Relaxed crystal structures

Hf3TcIn2 (P4/mmm), relaxed in r2SCAN:
{"group": "P4/mmm", "cell": {"a": 3.241, "c": 11.585}, "sites": [["Hf", "1a", 0, 0, 0], ["Hf", "2g", 0, 0, 0.3658], ["In", "2h", 0.5, 0.5, 0.1787], ["Tc", "1d", 0.5, 0.5, 0.5]]}
